Relaxed surfaces of Ca2Mn3O8 (R-3m)

Miller indices refer to the conventional cell with roughly a = 5.8 Å, c = 15.3 Å. A slab's termination, or an adsorbate's site, needn't be the most stable one. Unless it was free, the lattice is the bulk crystal's, which may come from another functional.

A (11-23) slab (10 Ca, 15 Mn and 40 O atoms, net moment 45 μB), relaxed in r2SCAN with the first 24 atoms held:
65
Lattice="6.1563 0 0 2.7281 9.6605 0 0 0 27.6405" pbc="T T F"
O 4.768 0.392 11.581
O 6.146 5.387 11.564
Mn 7.87 8.208 12.065
O 2.089 6.364 12.548
O 0.71 1.37 12.565
O 6.146 7.742 12.705
O 4.65 2.949 12.95
Ca 2.291 2.83 13.196
Mn 5.142 1.156 13.328
Mn 6.506 5.986 13.328
Ca 4.565 9.142 13.461
O 8.363 9.023 13.706
O 6.866 4.23 13.951
O 3.418 0.942 14.092
O 4.768 5.608 14.109
Mn 5.142 3.763 14.592
O 5.517 1.919 15.075
O 6.866 6.585 15.093
O 3.418 3.297 15.233
O 4.65 8.164 15.478
Ca 2.291 8.045 15.723
Mn 3.778 1.541 15.856
Mn 5.142 6.371 15.856
Ca 1.837 4.697 15.988
O 2.458 6.471 7.338
O 3.614 0.614 7.663
O 1.364 2.171 7.922
Ca 5.207 2.051 8.092
Ca 7.415 8.298 8.271
Mn 2.043 0.384 8.441
Mn 2.881 5.291 8.422
O 5.143 8.336 8.66
O 3.5 3.534 8.796
O 0.106 0.13 9.032
O 7.402 4.811 9.12
Mn 1.743 2.961 9.509
O 3.442 5.841 10.033
O 2.154 1.182 10.109
O 6.172 2.512 10.146
O 7.411 7.385 10.407
Ca 5.059 7.338 10.605
Mn 0.354 0.743 10.785
Ca 4.576 3.9 10.91
Mn 1.69 5.591 10.861
O 2.25 3.827 11.194
O 3.442 8.661 11.435
O 5.632 4.57 16.246
O 6.876 9.432 16.518
O 2.045 1.123 16.605
O 3.417 6.141 16.623
Mn 5.157 8.994 17.143
O 4.123 2.114 17.606
O 5.535 7.136 17.566
O 3.385 8.471 17.843
O 1.891 3.77 18.025
Ca 5.724 3.505 18.248
Mn 3.767 6.741 18.278
Mn 2.337 1.847 18.435
Ca 5.157 0.216 18.62
O 2.845 0.101 18.79
O 0.638 1.663 18.928
O 4.376 5.109 19.053
O 2.282 6.259 19.163
Mn 2.782 4.452 19.388
O 2.935 2.815 19.987

A (20-25) slab (12 Ca, 18 Mn and 48 O atoms, net moment 54 μB), relaxed in r2SCAN:
78
Lattice="5.7956 0 0 -2.8978 13.2962 0 0 0 25.7646" pbc="T T F"
Ca 0 3.964 7.624
O 2.898 8.727 7.736
O 0 6.347 7.945
O 0 8.849 8.025
O -1.67 12.85 8.015
O 1.67 12.85 8.015
O 1.323 2.285 8.148
O 4.473 2.285 8.148
O 2.898 6.377 8.059
Mn -1.491 7.564 8.128
Mn 1.491 7.564 8.128
Mn 0 0.792 8.245
Ca 2.898 10.985 8.31
Ca 0 12.507 9.354
O 0 3.772 9.827
O -1.309 7.76 9.883
O 1.309 7.76 9.883
Mn 0 9.237 9.927
O 0 1.257 10.044
Mn 1.468 2.535 9.95
Mn 4.327 2.535 9.95
O 2.898 3.855 10.029
O -1.321 10.513 9.954
O 1.321 10.513 9.954
O 2.898 1.323 10.123
Ca 0 5.84 10.5
Ca 2.898 7.34 11.465
O 0 11.958 11.724
O 0 9.449 11.817
O 1.6 2.775 11.886
O 4.195 2.775 11.886
Mn 2.898 4.094 11.934
Mn -1.456 10.76 11.862
Mn 1.456 10.76 11.862
O 2.898 12.026 11.879
O 1.574 5.515 12.032
O 4.222 5.515 12.032
O 2.898 9.519 11.981
Ca 2.898 0.836 12.392
Ca 0 2.322 13.372
O -1.574 10.939 13.733
O 1.574 10.939 13.733
O 2.898 6.935 13.784
Mn 2.898 12.36 13.831
O 1.298 0.383 13.879
O 4.498 0.383 13.879
O 2.898 4.428 13.886
Mn 1.456 5.694 13.903
Mn 4.339 5.694 13.903
O 0 7.005 13.948
O 0 4.496 14.041
Ca 2.898 9.114 14.299
Ca 0 10.614 15.265
O 0 1.834 15.642
O 2.898 1.9 15.72
O 2.898 12.599 15.736
Mn 1.429 0.623 15.814
Mn 4.366 0.623 15.814
O 1.321 5.941 15.811
O 4.475 5.941 15.811
Mn 0 7.217 15.838
O -1.309 8.694 15.882
O 1.309 8.694 15.882
O 0 12.682 15.937
Ca 0 3.947 16.411
Mn 2.898 2.366 17.52
Ca 2.898 5.469 17.454
O 1.575 0.873 17.617
O 4.221 0.873 17.617
Mn -1.491 8.89 17.636
Mn 1.491 8.89 17.636
O 1.67 3.604 17.75
O 4.125 3.604 17.75
O 0 7.605 17.739
O 2.898 10.077 17.706
O 0 10.107 17.82
O 2.898 7.727 18.029
Ca 0 12.49 18.141

A (10-11) slab (6 Ca, 9 Mn and 24 O atoms, net moment 27 μB), relaxed in r2SCAN with the first 13 atoms held:
39
Lattice="5.7956 0 0 -2.8978 5.4316 0 0 0 28.1616" pbc="T T F"
O 2.898 3.064 12.285
O 0 3.081 12.45
Mn -1.449 4.262 12.777
Mn 1.449 4.262 12.777
O 0 0.011 13.103
O 2.898 0.028 13.268
Ca 0 1.803 14.452
O -1.309 3.779 14.606
O 1.309 3.779 14.606
Mn 0 5.035 15.164
O 1.589 0.859 15.722
O 4.206 0.859 15.722
Ca 2.898 2.835 15.877
O 2.898 1.65 7.595
O 0 1.503 7.836
Mn 1.411 2.631 8.143
Mn 4.384 2.631 8.143
O 0 3.841 8.124
O 2.898 3.917 8.574
Ca 2.898 0.168 9.449
O 1.614 2.208 9.877
O 4.182 2.208 9.877
Mn 2.898 3.53 10.399
O -1.565 4.748 10.932
O 1.565 4.748 10.932
Ca 0 1.249 11.104
O 0 4.616 17.078
O 2.898 4.635 17.241
Mn 1.46 0.382 17.556
Mn 4.336 0.382 17.556
O 2.898 1.578 17.865
O 0 1.619 17.955
Ca 2.898 3.384 19.245
O -1.586 5.419 19.402
O 1.586 5.419 19.402
Mn 0 1.431 19.785
O -1.236 2.521 20.43
O 1.236 2.521 20.43
Ca 0 4.418 20.578

A (0001) slab (6 Ca, 9 Mn and 24 O atoms, net moment 27 μB), relaxed in r2SCAN:
39
Lattice="5.7956 0 0 -2.8978 5.0192 0 0 0 29.9803" pbc="T T F"
Ca 0 0 7.845
O 1.598 0.922 8.827
O 4.198 0.922 8.827
O 2.898 3.174 8.827
O 0 3.346 8.807
Mn 2.898 0.007 9.819
Mn 1.455 2.506 9.819
Mn 4.34 2.506 9.819
O 2.898 1.673 10.82
O 0 1.834 10.842
O -1.31 4.102 10.842
O 1.31 4.102 10.842
Ca 0 0 12.14
Ca 0 3.346 12.672
O 0 1.512 13.967
O 2.898 1.673 14.002
O -1.589 4.263 13.967
O 1.589 4.263 13.967
Mn 1.449 0.837 14.99
Mn 4.347 0.837 14.99
Mn 2.898 3.346 14.99
O 0 0 15.978
O 2.898 0.161 16.014
O 1.589 2.429 16.014
O 4.207 2.429 16.014
Ca 0 3.346 17.309
Ca 2.898 1.673 17.84
O -1.31 2.59 19.139
O 1.31 2.59 19.139
O 0 4.858 19.139
O 0 0 19.16
Mn 0 1.666 20.161
Mn -1.455 4.186 20.161
Mn 1.455 4.186 20.161
O 1.3 0.751 21.154
O 4.496 0.751 21.154
O 0 3.346 21.173
O 2.898 3.518 21.154
Ca 2.898 1.673 22.136

A (21-34) slab (12 Ca, 18 Mn and 48 O atoms, net moment 54 μB), relaxed in r2SCAN with the first 29 atoms held:
78
Lattice="6.1563 0 0 -0.7001 14.3302 0 0 0 25.4084" pbc="T T F"
O 2.738 12.492 10.918
O 0.01 5.1 11.083
Mn 3.078 0 11.221
O 5.446 9.23 11.36
O 2.718 1.838 11.525
O 4.817 0.51 11.923
Ca 4.319 11.247 11.908
O 1.506 7.744 12.017
Mn 4.442 2.411 12.073
Mn 1.014 9.576 12.073
O 0.522 11.408 12.129
O 4.067 4.311 12.224
Ca 3.865 7.904 12.238
O 0.01 2.983 12.622
O 2.738 9.921 12.787
Mn 5.806 4.821 12.925
O 2.018 14.052 13.063
O 5.446 6.659 13.228
Ca 1.591 1.738 13.612
O 1.389 5.331 13.627
O 4.234 12.565 13.721
Mn 4.442 0.067 13.777
O 3.95 1.898 13.833
Mn 1.014 7.232 13.777
O 0.639 9.132 13.927
Ca 0.437 12.725 13.942
O 2.738 7.804 14.326
O 0.01 0.412 14.491
Mn 2.378 9.642 14.629
O 3.858 3.323 7.095
Mn 3.464 4.707 7.919
O 3 6.537 7.96
O 5.271 13.901 8.139
Ca 4.916 1.618 8.358
O 1.363 12.431 8.639
O 5.05 5.258 8.654
O 1.015 1.664 8.777
Mn 4.467 7.183 8.837
Ca 3.656 12.549 8.777
Mn 0.688 14.269 8.858
O 0.042 7.812 9.03
O 4.084 8.945 9.041
O 3.328 0.296 9.387
O 2.752 4.451 9.56
Mn -0.431 9.501 9.625
O 5.375 11.306 9.762
Ca 1.567 6.526 9.99
O 1.365 10.013 10.233
O 4.909 2.929 10.297
Mn 1 11.904 10.336
Mn 4.498 4.737 10.43
Ca 1.147 3.052 10.453
O 3.925 6.591 10.454
O 0.595 13.784 10.641
O 5.422 4.53 14.724
O 2.03 11.5 14.968
O 4.166 10.189 15.219
Ca 4.288 6.56 15.395
O 1.482 2.982 15.478
Mn 1.031 4.922 15.514
Mn 3.752 12.061 15.506
Ca 3.84 3.28 15.637
O 0.534 6.725 15.565
O 3.363 13.935 15.616
O 2.699 5.163 16.05
O -0.617 12.681 16.095
Mn 5.828 0.114 16.228
O 2.133 9.364 16.486
O 5.184 1.844 16.72
Mn 0.61 2.56 16.946
O 1.142 0.763 17.045
Mn 4.053 9.714 16.996
O 4.406 7.985 17.116
Ca 1.111 11.455 17.084
O 0.383 4.287 17.221
O 3.405 11.546 17.227
Ca 0.497 8.079 17.339
O 5.66 10.074 17.684

A (02-21) slab (10 Ca, 15 Mn and 40 O atoms, net moment 45 μB), relaxed in r2SCAN:
65
Lattice="5.7956 0 0 -2.8978 10.4695 0 0 0 27.0679" pbc="T T F"
O 1.362 2.301 7.557
O 4.433 2.301 7.557
O 2.898 6.844 7.838
Ca 2.898 0.789 8.028
O 0 6.73 7.987
Ca 2.898 4.077 8.15
Mn 0 2.693 8.614
Mn -1.438 7.671 8.66
Mn 1.438 7.671 8.66
O 0 8.982 8.947
O 2.898 8.752 9.456
O 1.336 3.69 9.693
O 4.46 3.69 9.693
O 0 1.553 10.077
O 2.898 1.518 10.154
O -1.573 6.782 10.162
O 1.573 6.782 10.162
Ca 0 5.278 10.649
Mn 1.462 2.421 11.061
Mn 4.334 2.421 11.061
Mn 2.898 7.691 11.106
Ca 0 9.912 11.242
O 0 3.282 11.901
O 2.898 3.242 12.042
O -1.574 8.554 12.137
O 1.574 8.554 12.137
O 1.61 1.129 12.441
O 4.185 1.129 12.441
O 2.898 6.442 12.561
O 0 6.346 12.693
Ca 2.898 10.217 13.171
Mn 2.898 2.016 13.534
Mn -1.449 7.251 13.534
Mn 1.449 7.251 13.534
Ca 0 4.284 13.897
O 2.898 8.156 14.375
O 0 8.06 14.507
O 1.61 2.903 14.627
O 4.185 2.903 14.627
O -1.324 5.947 14.931
O 1.324 5.947 14.931
O 2.898 0.789 15.026
O 0 0.75 15.167
Ca 2.898 4.59 15.825
Mn 1.462 1.611 16.007
Mn 4.334 1.611 16.007
Mn 0 6.811 15.962
Ca 2.898 9.223 16.419
O 2.898 2.514 16.914
O -1.325 7.719 16.906
O 1.325 7.719 16.906
O 0 2.479 16.991
O 1.336 0.342 17.374
O 4.46 0.342 17.374
O 0 5.75 17.612
O 2.898 5.52 18.12
Mn -1.46 6.831 18.408
Mn 1.46 6.831 18.408
Mn 0 1.339 18.454
Ca 0 10.424 18.917
Ca 2.898 3.242 19.04
O 2.898 7.772 19.081
O 0 7.657 19.23
O 1.362 1.731 19.511
O 4.433 1.731 19.511

A (12-32) slab (12 Ca, 18 Mn and 48 O atoms, net moment 54 μB), relaxed in r2SCAN with the first 31 atoms held:
78
Lattice="8.4551 0 0 3.4629 9.6481 0 0 0 26.2257" pbc="T T F"
O 1.097 2.295 11.195
O 6.849 2.77 11.345
O 6.97 7.056 11.323
Ca 10.759 7.598 11.493
O 4.545 7.694 11.523
Mn 1.731 3.954 11.865
Mn 7.69 8.778 11.865
O 7.373 0.213 12.206
Ca 1.159 0.31 12.236
O 4.948 0.851 12.407
O 5.069 5.137 12.384
O 2.366 5.612 12.534
Mn 5.704 6.88 12.786
O 9.042 8.147 13.038
O 2.997 3.26 13.165
O 6.339 8.622 13.188
Ca 6.787 3.802 13.336
O 9.027 3.898 13.366
Mn 6.214 0.157 13.707
Mn 3.718 4.981 13.707
O 6.863 6.065 14.049
Ca 9.104 6.161 14.079
O 1.097 1.341 14.227
O 4.438 6.703 14.249
O 6.849 1.816 14.377
Mn 1.731 3.083 14.629
O 5.069 4.351 14.881
O 2.366 4.826 15.03
O 10.943 9.112 15.008
Ca 2.814 0.005 15.179
O 5.055 0.102 15.209
O 5.941 0.455 7.336
O 3.175 5.024 7.887
Ca 6.933 5.555 7.904
O 9.03 5.721 7.908
Mn 6.27 1.709 8.384
Ca 9.091 8.043 8.42
O 9.483 3.085 8.642
Mn 3.749 6.563 8.629
O 6.972 7.693 8.623
O 6.817 3.485 8.765
O 4.377 8.22 8.786
Mn 10.122 4.81 8.988
O 5.224 6.01 9.42
Ca 2.667 1.76 9.508
O 10.708 6.586 9.529
O 7.521 1.152 9.565
O 4.995 1.773 9.64
Mn 8.23 2.95 10.022
Mn 5.791 7.787 9.966
O 2.863 3.95 10.375
Ca 5.095 4.014 10.423
O 9.056 8.935 10.53
O 8.875 4.618 10.575
O 6.354 9.454 10.652
Mn 6.222 0.999 11.02
Mn 5.667 5.999 15.473
Mn 8.152 1.123 15.572
O 2.922 2.316 15.965
O 8.868 2.934 16.025
Ca 5.271 2.35 16.23
O 9.006 7.065 16.159
O 6.16 7.699 16.179
Mn 9.707 8.859 16.56
O 6.982 5.366 16.717
O 1.12 0.594 16.838
O 6.923 0.938 16.921
Ca 2.221 5.719 17.147
O 4.505 5.908 17.064
Mn 1.65 2.376 17.236
Mn 7.534 7.254 17.259
O 10.896 7.962 17.581
O 8.217 8.81 17.71
Ca 4.568 8.212 17.86
Mn 5.799 5.163 18.068
O 5.438 3.553 18.236
O 1.835 3.684 18.246
O 6.4 6.864 18.677

A (12-35) slab (14 Ca, 21 Mn and 56 O atoms, net moment 63 μB), relaxed in r2SCAN with the first 38 atoms held:
91
Lattice="6.1563 0 0 2.7281 15.0891 0 0 0 27.112" pbc="T T F"
O 6.146 8.798 11.436
O 2.089 7.414 11.511
Mn 7.87 11.933 11.535
O 4.768 1.364 11.558
O 3.438 15.069 11.634
Ca 4.565 10.305 11.946
O 2.206 10.229 12.208
Mn 6.506 7.171 12.344
O 6.146 11.85 12.323
Mn 7.87 14.716 12.344
O 0.71 2.492 12.365
O 4.65 4.114 12.48
Ca 2.291 4.038 12.742
O 8.245 12.979 13.129
O 6.146 14.363 13.054
Mn 5.142 2.409 13.153
O 4.768 6.929 13.177
O 6.866 5.545 13.252
Ca 1.837 0.781 13.564
O 5.635 0.705 13.826
O 3.418 2.326 13.941
Mn 5.142 5.192 13.962
O 6.866 8.058 13.983
Mn 6.506 12.737 13.962
O 4.65 9.679 14.098
Ca 2.291 9.603 14.36
O 5.517 3.455 14.747
O 3.418 4.839 14.672
Mn 5.142 7.975 14.771
O 4.768 12.494 14.795
O 6.866 11.11 14.87
Ca 1.837 6.346 15.182
O 5.635 6.27 15.444
Mn 3.778 3.212 15.58
O 3.418 7.891 15.559
Mn 5.142 10.757 15.58
O 6.866 13.623 15.601
O 1.922 0.155 15.716
O 3.652 0.958 7.706
O 1.423 2.456 7.661
Ca 5.295 2.435 7.865
O 2.475 12.219 7.955
Mn 2.094 0.888 8.477
O 1.191 5.192 8.51
O 3.492 3.664 8.572
Ca 7.444 14.184 8.596
O 5.11 14.308 8.94
O 0.131 0.682 9.063
Mn 1.859 3.677 9.051
O 7.406 8.08 9.228
Mn 2.863 11.204 9.206
O 3.464 6.541 9.335
Ca 5.104 7.973 9.465
O 6.206 3.189 9.809
Mn 1.8 6.347 9.873
O 3.453 9.543 9.89
O 2.148 1.859 10.02
O 7.395 10.883 9.986
Ca 4.606 4.747 10.304
O 2.268 4.668 10.61
Mn 0.372 1.606 10.694
O 6.146 6.316 10.745
Mn 1.708 9.073 10.694
O 3.446 12.03 10.695
O 7.408 13.626 10.827
Ca 5.054 13.634 11.046
Ca 5.72 0.091 15.974
O 5.532 9.041 16.337
O 2.047 2.944 16.41
O 3.383 10.396 16.365
Mn 5.162 13.522 16.376
O 4.156 1.597 16.52
Ca 7.845 11.852 16.85
Mn 3.766 8.755 17.093
O 5.594 11.816 17.072
Mn 2.45 1.263 17.207
O 4.13 4.102 17.207
O 3.362 13.335 17.179
O 1.907 5.805 17.358
Ca 5.733 5.583 17.594
O 5.673 14.584 17.915
O 0.648 0.951 17.982
Mn 2.356 3.965 18.077
O 4.388 7.296 18.136
O 2.292 8.452 18.07
Ca 5.174 2.454 18.466
O 6.817 3.907 18.616
Mn 2.796 6.697 18.586
Mn 3.844 14.38 18.65
O 2.871 2.303 18.718
O 2.97 5.191 19.449

A (21-31) slab (12 Ca, 18 Mn and 48 O atoms, net moment 54 μB), relaxed in r2SCAN with the first 29 atoms held:
78
Lattice="6.1563 0 0 -2.0279 12.967 0 0 0 25.9687" pbc="T T F"
O 4.138 10.508 10.927
O 1.222 1.607 11.337
Ca 5.019 1.873 11.276
O 3.418 7.923 11.519
O 0.71 6.339 11.594
Mn -1.014 7.131 11.557
Ca -0.891 12.389 11.838
O 2.906 12.655 11.777
O -0.01 3.754 12.187
O 2.039 10.353 12.305
Mn 1.714 3.025 12.498
Mn 3.778 9.508 12.498
O -0.639 8.663 12.692
O 3.438 2.296 12.81
O 4.65 6.361 13.22
Ca 2.291 6.627 13.159
Mn 2.414 11.885 13.44
O 0.69 12.677 13.402
O 4.138 11.093 13.477
Ca 4.565 4.176 13.721
O 2.206 4.442 13.66
O 3.418 8.508 14.07
O 1.339 2.141 14.188
Mn 3.078 1.295 14.381
Mn -1.014 7.779 14.381
O 4.817 0.45 14.575
O 0.71 7.05 14.693
Ca -0.437 11.381 15.042
O 1.922 11.115 15.103
O 3.897 10.207 7.408
O 4.64 5.054 7.589
Ca 2.34 5.312 7.57
O 0.751 11.545 7.714
Mn 2.447 10.782 7.992
Ca 4.585 2.923 8.066
O 2.332 3.22 8.101
O 3.384 7.035 8.512
O 1.347 0.762 8.764
Mn 4.961 6.318 8.829
Mn 0.875 12.914 8.946
O 0.687 5.733 9.023
Ca -0.658 10.08 9.082
O 2.771 12.202 9.067
O 1.887 9.832 9.404
O 3.506 1.569 9.624
Mn 1.747 2.384 9.6
O 0.004 3.166 9.603
O -0.579 7.897 9.853
Ca 1.793 7.622 9.951
O 0.634 11.832 10.354
O 4.762 5.553 10.485
Mn 0.393 4.739 10.611
Mn 2.422 11.227 10.69
O 2.099 3.936 10.846
Mn 1.681 3.662 15.262
O -0.056 4.439 15.331
O 3.412 2.894 15.384
O -0.531 9.207 15.538
Ca 1.827 8.893 15.661
O 2.703 0.323 16.002
O 4.765 6.887 16.04
Mn 0.307 6.06 16.284
Mn 2.428 12.627 16.327
O 2.085 5.233 16.353
O 4.2 11.835 16.614
O 1.221 2.901 17.016
Mn -0.927 8.464 17.133
O 5.092 1.069 17.238
Ca 4.871 3.309 17.16
O 3.394 8.981 17.22
O 0.647 7.642 17.297
Ca 1.132 0.749 17.519
Mn 3.653 10.605 17.785
Mn 1.784 4.354 17.915
O 0.091 5.125 17.885
O 2.155 11.537 17.86
O -0.815 9.942 18.177
O 3.163 3.834 18.699
